Relaxed structures: Fm-3m KH(100) on Pbca ZnSb(100)

4 cells of KH(100) on 1 of ZnSb(100), with [01-1] along [010]; the film is strained by +1.8% and −3.3% in the plane and +0.2% along its normal. The learned potential PET-MAD placed the film on the substrate, for up to three pairs of terminations. DFT then relaxed up to 6 Å on each side of the interface, with the rest of the substrate held and the rest of the film rigid, and the same atoms of each slab alone.

The interface (28 H, 28 K, 32 Sb and 32 Zn atoms), relaxed in r2SCAN+rVV10:
120
Lattice="7.6915 0 0 0 8.0971 0 0 0 57.6" pbc="T T F"
Sb 7.013 0.849 6.801
Sb 4.516 4.879 6.793
Zn 0.891 2.4 8.119
Zn 2.954 6.443 8.113
Zn 6.511 5.238 8.449
Zn 5.024 1.188 8.46
Sb 0.543 7.261 8.75
Sb 3.299 3.208 8.755
Sb 7.036 3.211 10.187
Sb 4.499 7.255 10.188
Zn 0.803 1.007 10.849
Zn 3.041 5.053 10.851
Zn 4.645 3.007 11.305
Zn 6.894 7.056 11.301
Sb 3.206 0.886 11.96
Sb 0.639 4.934 11.96
Sb 7.052 0.886 13.295
Sb 4.485 4.934 13.295
Zn 0.808 3.025 13.935
Zn 3.038 7.073 13.935
Zn 4.654 1.024 14.417
Zn 6.884 5.072 14.417
Sb 3.206 3.163 15.057
Sb 0.639 7.211 15.057
Sb 7.052 3.163 16.392
Sb 4.485 7.211 16.392
Zn 0.808 1.024 17.032
Zn 3.038 5.072 17.032
Zn 4.654 3.025 17.514
Zn 6.884 7.073 17.514
Sb 3.206 0.886 18.155
Sb 0.639 4.934 18.155
Sb 7.052 0.886 19.489
Sb 4.485 4.934 19.489
Zn 0.808 3.025 20.129
Zn 3.038 7.073 20.129
Zn 4.654 1.024 20.611
Zn 6.884 5.072 20.611
Sb 3.206 3.163 21.252
Sb 0.639 7.211 21.252
Sb 7.052 3.163 22.586
Sb 4.485 7.211 22.586
Zn 0.808 1.024 23.226
Zn 3.038 5.072 23.226
Zn 4.654 3.025 23.708
Zn 6.884 7.073 23.708
Sb 3.206 0.886 24.349
Sb 0.639 4.934 24.349
Sb 7.02 0.895 25.657
Sb 4.516 4.944 25.656
Zn 0.763 3.003 26.335
Zn 3.082 7.052 26.336
Zn 4.638 0.991 26.835
Zn 6.898 5.039 26.833
Sb 3.178 3.221 27.404
Sb 0.666 7.268 27.403
Sb 7.132 3.239 28.92
Sb 4.404 7.286 28.922
Zn 1.153 1.178 29.183
Zn 2.692 5.225 29.188
Zn 4.701 2.444 29.518
Zn 6.837 6.493 29.52
Sb 3.136 0.885 30.87
Sb 0.708 4.932 30.875
K 3.823 3.435 33.743
K 7.665 7.483 33.742
H 1.902 1.443 33.873
H 5.749 1.394 33.933
H 5.739 5.443 33.931
H 1.895 5.493 33.871
K 7.632 3.403 33.961
K 3.854 7.452 33.965
K 1.903 1.402 36.702
K 5.745 1.4 36.706
H 3.816 3.429 36.664
H 7.676 3.425 36.726
K 1.899 5.45 36.703
K 5.749 5.45 36.705
H 3.817 7.473 36.728
H 7.677 7.477 36.663
H 1.901 1.404 39.518
H 5.747 1.404 39.518
K 3.824 3.428 39.518
K 7.67 3.428 39.518
H 1.901 5.452 39.518
H 5.747 5.452 39.518
K 3.824 7.477 39.518
K 7.67 7.477 39.518
K 1.901 1.404 42.337
K 5.747 1.404 42.337
H 3.824 3.428 42.337
H 7.67 3.428 42.337
K 1.901 5.452 42.337
K 5.747 5.452 42.337
H 3.824 7.477 42.337
H 7.67 7.477 42.337
H 1.901 1.404 45.156
H 5.747 1.404 45.156
K 3.824 3.428 45.156
K 7.67 3.428 45.156
H 1.901 5.452 45.156
H 5.747 5.452 45.156
K 3.824 7.477 45.156
K 7.67 7.477 45.156
K 1.911 1.411 47.968
K 5.757 1.411 47.968
H 3.824 3.431 47.969
H 7.669 3.431 47.969
K 1.911 5.46 47.968
K 5.757 5.46 47.968
H 3.824 7.479 47.969
H 7.669 7.479 47.969
H 1.896 1.402 50.736
H 5.742 1.402 50.736
H 1.896 5.45 50.736
H 5.742 5.45 50.736
K 3.824 3.428 50.786
K 7.67 3.428 50.786
K 3.824 7.476 50.786
K 7.67 7.476 50.786

The strained slab of Fm-3m KH(100) alone (28 H and 28 K atoms), relaxed in r2SCAN+rVV10:
56
Lattice="7.6915 0 0 0 8.0971 0 0 0 30.24" pbc="T T F"
H 1.909 1.4 6.72
H 5.753 1.404 6.726
K 3.836 3.432 6.674
K 7.682 3.432 6.676
H 1.906 5.451 6.72
H 5.756 5.452 6.723
K 3.836 7.477 6.676
K 7.681 7.479 6.675
K 1.916 1.41 9.5
K 5.752 1.41 9.505
H 3.833 3.438 9.49
H 7.681 3.436 9.5
K 1.907 5.462 9.498
K 5.764 5.453 9.505
H 3.832 7.482 9.497
H 7.678 7.49 9.497
H 1.906 1.407 12.297
H 5.751 1.407 12.297
K 3.829 3.431 12.297
K 7.674 3.431 12.297
H 1.906 5.455 12.297
H 5.751 5.455 12.297
K 3.829 7.48 12.297
K 7.674 7.48 12.297
K 1.906 1.407 15.116
K 5.751 1.407 15.116
H 3.829 3.431 15.116
H 7.674 3.431 15.116
K 1.906 5.455 15.116
K 5.751 5.455 15.116
H 3.829 7.48 15.116
H 7.674 7.48 15.116
H 1.906 1.407 17.935
H 5.751 1.407 17.935
K 3.829 3.431 17.935
K 7.674 3.431 17.935
H 1.906 5.455 17.935
H 5.751 5.455 17.935
K 3.829 7.48 17.935
K 7.674 7.48 17.935
K 1.915 1.414 20.747
K 5.761 1.414 20.747
H 3.828 3.434 20.748
H 7.674 3.434 20.748
K 1.915 5.463 20.747
K 5.761 5.463 20.747
H 3.828 7.482 20.748
H 7.674 7.482 20.748
H 1.901 1.405 23.515
H 5.746 1.405 23.515
H 1.901 5.454 23.515
H 5.746 5.454 23.515
K 3.828 3.431 23.566
K 7.674 3.431 23.566
K 3.828 7.479 23.566
K 7.674 7.479 23.566
